Relaxed surfaces of SiC (P-3m1)

Miller indices refer to the conventional cell with roughly a = 3.1 Å, c = 20.3 Å. A slab's termination, or an adsorbate's site, needn't be the most stable one. Unless it was free, the lattice is the bulk crystal's, which may come from another functional.

A (0001) slab (8 C and 8 Si atoms), relaxed in r2SCAN:
16
Lattice="3.0795 0 0 -1.5398 2.667 0 0 0 31.7827" pbc="T T F"
Si 0 0 6.875
C 0 1.778 7.472
Si 0 1.778 9.392
C 0 0 10.018
Si 0 0 11.911
C 1.54 0.889 12.537
Si 1.54 0.889 14.427
C 0 0 15.079
C 0 0 16.704
Si 0 1.778 17.356
C 0 1.778 19.246
Si 0 0 19.872
C 0 0 21.765
Si 1.54 0.889 22.391
C 1.54 0.889 24.311
Si 0 0 24.908

A (10-11) slab (32 C and 32 Si atoms), relaxed in r2SCAN:
64
Lattice="3.0795 0 0 1.5398 20.6152 0 0 0 24.2842" pbc="T T F"
Si 1.54 1.953 7.023
C 3.08 6.583 6.988
Si 3.08 8.296 7.257
Si 1.54 5.79 7.546
C 1.54 3.905 7.574
C 1.54 9.096 7.942
C 3.079 1.521 7.986
Si 3.08 16.407 8.316
Si 3.079 3.371 8.425
C 1.54 10.514 8.425
C 3.08 18.127 8.472
Si 1.54 13.576 8.636
C 1.54 15.485 8.752
Si 3.079 11.1 9.224
Si 1.54 18.746 9.249
C 1.54 6.202 9.515
C 3.08 12.939 9.483
Si 3.079 0.499 9.584
Si 1.54 8.066 9.717
C 3.08 3.65 10.236
Si 3.08 5.528 10.349
C 1.54 1.006 10.594
C 3.08 8.65 10.66
Si 1.54 16.025 10.707
Si 1.54 2.866 10.959
C 3.079 10.214 10.962
C 1.54 17.899 11.008
Si 3.079 13.375 11.305
C 3.079 15.261 11.472
Si 1.54 10.766 11.902
Si 3.08 18.402 11.985
C 1.54 12.634 12.093
C 3.08 5.911 12.191
Si 1.54 0.143 12.299
Si 3.08 7.779 12.382
C 1.54 3.284 12.812
Si 1.54 5.17 12.98
C 3.08 0.646 13.276
C 1.54 8.331 13.322
Si 3.08 15.679 13.325
Si 3.079 2.52 13.577
C 1.539 9.895 13.624
C 3.08 17.539 13.69
Si 1.54 13.017 13.935
C 1.54 14.895 14.048
Si 3.079 10.479 14.567
Si 1.54 18.046 14.7
C 1.54 5.606 14.801
C 3.079 12.343 14.769
Si 1.54 20.415 15.035
Si 1.54 7.445 15.06
C 3.08 3.06 15.532
Si 3.08 4.969 15.649
C 1.54 0.418 15.812
C 3.08 8.032 15.859
Si 1.54 15.174 15.859
Si 1.54 2.138 15.968
C 3.079 9.45 16.342
C 1.54 17.024 16.299
Si 3.079 12.755 16.738
C 3.08 14.64 16.711
Si 1.54 10.249 17.027
C 1.54 11.963 17.296
Si 3.08 16.592 17.261

A (10-10) slab (32 C and 32 Si atoms), relaxed in r2SCAN:
64
Lattice="3.0795 0 0 0 20.442 0 0 0 23.4988" pbc="T T F"
C 0 18.533 6.905
C 0 6.924 7.028
Si 0 8.65 7.049
Si 0 16.806 7.04
C 1.54 9.537 7.621
C 1.54 15.96 7.598
Si 1.54 19.225 7.588
Si 1.54 6.154 7.654
Si 1.54 14.037 7.727
C 1.54 4.315 7.848
Si 1.54 1.2 7.887
C 1.54 10.997 7.912
Si 0 3.745 8.616
Si 0 11.684 8.63
C 0 1.826 8.673
C 0 13.538 8.66
C 1.54 6.846 9.548
Si 1.54 8.707 9.521
Si 1.54 16.737 9.476
C 1.54 18.661 9.461
C 0 16.097 10.34
Si 0 6.223 10.411
C 0 9.427 10.369
Si 0 14.201 10.415
Si 0 19.261 10.374
Si 0 1.187 10.48
C 0 4.339 10.474
C 0 11.015 10.46
C 1.54 1.833 11.348
Si 1.54 3.729 11.333
Si 1.54 11.694 11.325
C 1.54 13.579 11.293
C 0 6.863 12.206
Si 0 8.748 12.174
Si 0 16.713 12.166
C 0 18.609 12.151
C 1.54 9.427 13.039
C 1.54 16.103 13.024
Si 1.54 19.255 13.019
Si 1.54 1.181 13.125
Si 1.54 6.241 13.084
C 1.54 11.015 13.13
Si 1.54 14.219 13.088
C 1.54 4.345 13.159
C 0 1.781 14.038
Si 0 3.705 14.023
Si 0 11.735 13.978
C 0 13.596 13.951
C 1.54 6.904 14.839
C 1.54 18.616 14.826
Si 1.54 8.758 14.869
Si 1.54 16.697 14.883
C 0 9.445 15.586
Si 0 19.242 15.612
C 0 16.127 15.651
Si 0 6.405 15.772
Si 0 14.288 15.845
Si 0 1.217 15.911
C 0 4.482 15.901
C 0 10.905 15.878
Si 1.54 11.792 16.45
Si 1.54 3.636 16.459
C 1.54 13.518 16.471
C 1.54 1.909 16.594

A (10-12) slab (32 C and 32 Si atoms), relaxed in r2SCAN with the first 27 atoms held:
64
Lattice="3.0795 0 0 0 21.1264 0 0 0 23.9469" pbc="T T F"
Si 0 15.729 10.426
C 1.54 5.523 10.519
C 0 2.868 10.745
Si 1.54 13.067 10.65
Si 0 10.408 10.875
C 0 17.562 10.904
C 1.54 0.198 10.967
Si 1.54 7.352 10.996
C 1.54 14.892 11.126
Si 0 4.692 11.221
Si 1.54 2.03 11.445
C 0 12.236 11.352
Si 1.54 17.955 11.926
C 0 7.758 12.021
C 0 9.329 12.431
Si 1.54 20.257 12.526
Si 1.54 15.056 13.007
C 0 4.85 13.1
Si 0 12.394 13.231
C 1.54 2.194 13.326
Si 1.54 9.735 13.456
C 1.54 16.889 13.485
C 0 20.651 13.548
Si 0 6.678 13.577
C 0 14.219 13.707
Si 1.54 4.019 13.802
C 1.54 11.563 13.933
C 0 9.285 7.175
C 0 10.55 7.417
Si 1.54 1.556 7.528
C 0 6.161 8.003
Si 0 13.689 7.975
Si 1.54 16.475 8.109
C 1.54 3.444 8.187
Si 1.54 11.109 8.327
C 0 1.006 8.385
Si 0 7.883 8.41
C 1.54 18.171 8.409
Si 1.54 5.373 8.475
C 0 15.523 8.465
C 1.54 12.901 8.769
Si 0 2.849 8.953
Si 0 18.644 9.274
C 1.54 8.463 9.428
C 1.54 9.973 9.847
Si 0 20.94 9.895
Si 0 1.335 13.994
C 1.54 7.083 14.591
Si 0 17.25 14.563
C 1.54 8.592 15.028
Si 0 19.555 15.174
Si 0 14.246 15.507
C 1.54 4.233 15.717
Si 0 9.206 15.905
C 0 1.57 15.996
Si 1.54 11.718 15.962
C 1.54 20.055 16.033
C 0 16.068 16.075
Si 0 3.415 16.226
Si 1.54 6.136 16.256
C 1.54 13.614 16.259
Si 1.54 0.616 16.356
C 0 10.867 16.409
Si 1.54 15.543 16.991
